Relaxed structures: Cr(110) on YF3(010) (β-YF3 structure)

The metal film is strained to fit the substrate, and the learned potential PET-MAD placed it. DFT then relaxed the substrate's upper half and the film's two nearest planes, with the rest of the film rigid.

The substrate's slab alone (96 F and 32 Y atoms), relaxed in r2SCAN+rVV10:
128
Lattice="8.6937 0 0 0 12.7287 0 0 0 31.6156" pbc="T T F"
F 3.74 1.011 5.5
F 8.087 1.011 5.5
F 2.777 4.194 5.5
F 7.124 4.194 5.5
F 3.74 7.376 5.5
F 8.087 7.376 5.5
F 2.777 10.558 5.5
F 7.124 10.558 5.5
F 1.718 0.136 6.714
F 6.065 0.136 6.714
F 0.452 3.318 6.714
F 4.799 3.318 6.714
F 1.718 6.5 6.714
F 6.065 6.5 6.714
F 0.452 9.683 6.714
F 4.799 9.683 6.714
Y 2.52 2.38 6.757
Y 6.867 2.38 6.757
Y 3.997 5.563 6.757
Y 8.344 5.563 6.757
Y 2.52 8.745 6.757
Y 6.867 8.745 6.757
Y 3.997 11.927 6.757
Y 8.344 11.927 6.757
F 3.788 1.054 8.074
F 8.135 1.054 8.074
F 2.729 4.236 8.074
F 7.076 4.236 8.074
F 3.788 7.418 8.074
F 8.135 7.418 8.074
F 2.729 10.6 8.074
F 7.076 10.6 8.074
F 1.644 2.139 8.891
F 5.991 2.139 8.891
F 0.527 5.321 8.892
F 4.874 5.321 8.892
F 1.644 8.503 8.891
F 5.991 8.503 8.891
F 0.527 11.685 8.892
F 4.874 11.685 8.892
Y 0.281 0.831 10.19
Y 4.628 0.831 10.19
F 3.969 3.042 10.198
F 8.316 3.042 10.198
Y 1.89 4.013 10.191
Y 6.237 4.013 10.191
F 2.55 6.225 10.197
F 6.897 6.225 10.197
Y 0.281 7.196 10.19
Y 4.628 7.196 10.19
F 3.969 9.407 10.198
F 8.316 9.407 10.198
Y 1.89 10.378 10.191
Y 6.237 10.378 10.191
F 2.55 12.589 10.197
F 6.897 12.589 10.197
F 1.66 2.126 11.468
F 6.007 2.126 11.468
F 0.514 5.308 11.468
F 4.861 5.308 11.468
F 1.66 8.49 11.468
F 6.007 8.49 11.468
F 0.514 11.672 11.468
F 4.861 11.672 11.468
F 3.833 1.056 12.332
F 8.18 1.056 12.332
F 2.687 4.239 12.332
F 7.034 4.239 12.332
F 3.833 7.421 12.332
F 8.18 7.421 12.332
F 2.687 10.603 12.332
F 7.034 10.603 12.332
F 1.796 0.137 13.6
F 6.142 0.137 13.6
Y 2.455 2.349 13.607
Y 6.802 2.349 13.607
F 0.376 3.32 13.6
F 4.723 3.32 13.6
Y 4.064 5.531 13.607
Y 8.411 5.531 13.607
F 1.796 6.502 13.6
F 6.142 6.502 13.6
Y 2.455 8.713 13.607
Y 6.802 8.713 13.607
F 0.376 9.684 13.6
F 4.723 9.684 13.6
Y 4.064 11.895 13.607
Y 8.411 11.895 13.607
F 3.817 1.04 14.906
F 8.164 1.04 14.906
F 2.7 4.222 14.906
F 7.047 4.222 14.906
F 3.817 7.404 14.906
F 8.164 7.404 14.906
F 2.7 10.586 14.906
F 7.047 10.586 14.906
F 1.614 2.123 15.72
F 5.961 2.123 15.72
F 0.556 5.306 15.72
F 4.903 5.306 15.72
F 1.614 8.488 15.72
F 5.961 8.488 15.72
F 0.556 11.67 15.72
F 4.903 11.67 15.72
Y 0.347 0.795 17.037
Y 4.694 0.795 17.037
Y 1.823 3.978 17.036
Y 6.17 3.978 17.036
Y 0.347 7.16 17.037
Y 4.694 7.16 17.037
Y 1.823 10.342 17.036
Y 6.17 10.342 17.036
F 3.891 3.04 17.08
F 8.238 3.04 17.08
F 2.625 6.222 17.08
F 6.972 6.222 17.08
F 3.891 9.405 17.08
F 8.238 9.405 17.08
F 2.625 12.587 17.08
F 6.972 12.587 17.08
F 1.566 2.165 18.293
F 5.913 2.165 18.293
F 0.604 5.347 18.293
F 4.95 5.347 18.293
F 1.566 8.529 18.293
F 5.913 8.529 18.293
F 0.604 11.711 18.293
F 4.95 11.711 18.293

The strained film alone (72 Cr atoms), relaxed in r2SCAN+rVV10:
72
Lattice="8.6937 0 0 0 12.7287 0 0 0 31.6156" pbc="T T F"
Cr 2.123 0.43 20.55
Cr 8.402 1.137 20.55
Cr 5.987 1.844 20.55
Cr 3.572 2.552 20.55
Cr 1.157 3.259 20.55
Cr 7.436 3.966 20.55
Cr 5.021 4.673 20.55
Cr 2.606 5.38 20.55
Cr 0.191 6.087 20.55
Cr 6.47 6.794 20.55
Cr 4.055 7.502 20.55
Cr 1.64 8.209 20.55
Cr 7.919 8.916 20.55
Cr 5.504 9.623 20.55
Cr 3.089 10.33 20.55
Cr 0.674 11.037 20.55
Cr 6.953 11.745 20.55
Cr 4.538 12.452 20.55
Cr 6.47 0.43 22.641
Cr 4.055 1.137 22.641
Cr 1.64 1.845 22.641
Cr 7.918 2.552 22.641
Cr 5.503 3.259 22.641
Cr 3.089 3.966 22.641
Cr 0.674 4.673 22.641
Cr 6.953 5.38 22.641
Cr 4.538 6.088 22.641
Cr 2.123 6.795 22.641
Cr 8.401 7.502 22.641
Cr 5.987 8.209 22.641
Cr 3.572 8.916 22.641
Cr 1.157 9.623 22.641
Cr 7.436 10.33 22.641
Cr 5.021 11.037 22.641
Cr 2.606 11.745 22.641
Cr 0.191 12.452 22.641
Cr 2.123 0.43 24.734
Cr 8.401 1.137 24.734
Cr 5.987 1.845 24.734
Cr 3.572 2.552 24.734
Cr 1.157 3.259 24.734
Cr 7.435 3.966 24.734
Cr 5.021 4.673 24.734
Cr 2.606 5.38 24.734
Cr 0.191 6.088 24.734
Cr 6.47 6.795 24.734
Cr 4.054 7.502 24.734
Cr 1.64 8.209 24.734
Cr 7.918 8.916 24.734
Cr 5.503 9.623 24.734
Cr 3.089 10.33 24.734
Cr 0.674 11.037 24.734
Cr 6.952 11.745 24.734
Cr 4.537 12.452 24.734
Cr 6.47 0.43 26.817
Cr 4.054 1.137 26.817
Cr 1.64 1.844 26.817
Cr 7.918 2.552 26.817
Cr 5.503 3.259 26.817
Cr 3.089 3.966 26.817
Cr 0.674 4.673 26.817
Cr 6.952 5.38 26.817
Cr 4.537 6.087 26.817
Cr 2.123 6.795 26.817
Cr 8.401 7.502 26.817
Cr 5.987 8.209 26.817
Cr 3.572 8.916 26.817
Cr 1.157 9.623 26.817
Cr 7.435 10.33 26.817
Cr 5.021 11.037 26.817
Cr 2.606 11.745 26.817
Cr 0.191 12.452 26.817
